Relaxed structures: CaTaN2

In CaTaN2, a fraction x of the Ca atoms was replaced by Na. Every composition used one cell of 16 atoms with 4 of these sites, and the atoms and the lattice relaxed.

CaTaN2 (R-3m), relaxed in r2SCAN (VASP):
{"group": "R-3m", "cell": {"a": 3.169, "c": 16.679}, "sites": [["Ca", "3a", 0, 0, 0], ["N", "6c", 0, 0, 0.2374], ["Ta", "3b", 0, 0, 0.5]]}

NaCa3Ta4N8 (R-3m), relaxed in PBEsol (VASP):
{"group": "R-3m", "cell": {"a": 6.257, "c": 16.654}, "sites": [["Ca", "9e", 0, 0.5, 0], ["N", "6c", 0, 0, 0.2385], ["N", "18h", 0.0015, 0.5008, 0.2363], ["Na", "3a", 0, 0, 0], ["Ta", "3b", 0, 0, 0.5], ["Ta", "9d", 0, 0.5, 0.5]]}

NaCaTa2N4 (P2/m), relaxed in r2SCAN (VASP):
{"group": "P2/m", "cell": {"a": 5.418, "b": 3.138, "c": 5.882, "beta": 107.79}, "sites": [["Ca", "1e", 0.5, 0.5, 0], ["N", "2m", 0.2375, 0, 0.7096], ["N", "2n", 0.2677, 0.5, 0.2989], ["Na", "1a", 0, 0, 0], ["Ta", "1f", 0, 0.5, 0.5], ["Ta", "1g", 0.5, 0, 0.5]]}

NaCaTa2N4 (P2/m), relaxed in PBEsol (VASP):
{"group": "P2/m", "cell": {"a": 5.387, "b": 3.12, "c": 5.858, "beta": 107.77}, "sites": [["Ca", "1e", 0.5, 0.5, 0], ["N", "2m", 0.238, 0, 0.7108], ["N", "2n", 0.2675, 0.5, 0.2978], ["Na", "1a", 0, 0, 0], ["Ta", "1f", 0, 0.5, 0.5], ["Ta", "1g", 0.5, 0, 0.5]]}

Na3CaTa4N8 (R-3m), relaxed in PBEsol (VASP):
{"group": "R-3m", "cell": {"a": 6.218, "c": 16.811}, "sites": [["Ca", "3a", 0, 0, 0], ["N", "6c", 0, 0, 0.2313], ["N", "18h", 0.0011, 0.5006, 0.7655], ["Na", "9e", 0, 0.5, 0], ["Ta", "3b", 0, 0, 0.5], ["Ta", "9d", 0, 0.5, 0.5]]}

NaTaN2 (R-3m), relaxed in r2SCAN (VASP):
{"group": "R-3m", "cell": {"a": 3.124, "c": 16.88}, "sites": [["N", "6c", 0, 0, 0.2313], ["Na", "3a", 0, 0, 0], ["Ta", "3b", 0, 0, 0.5]]}
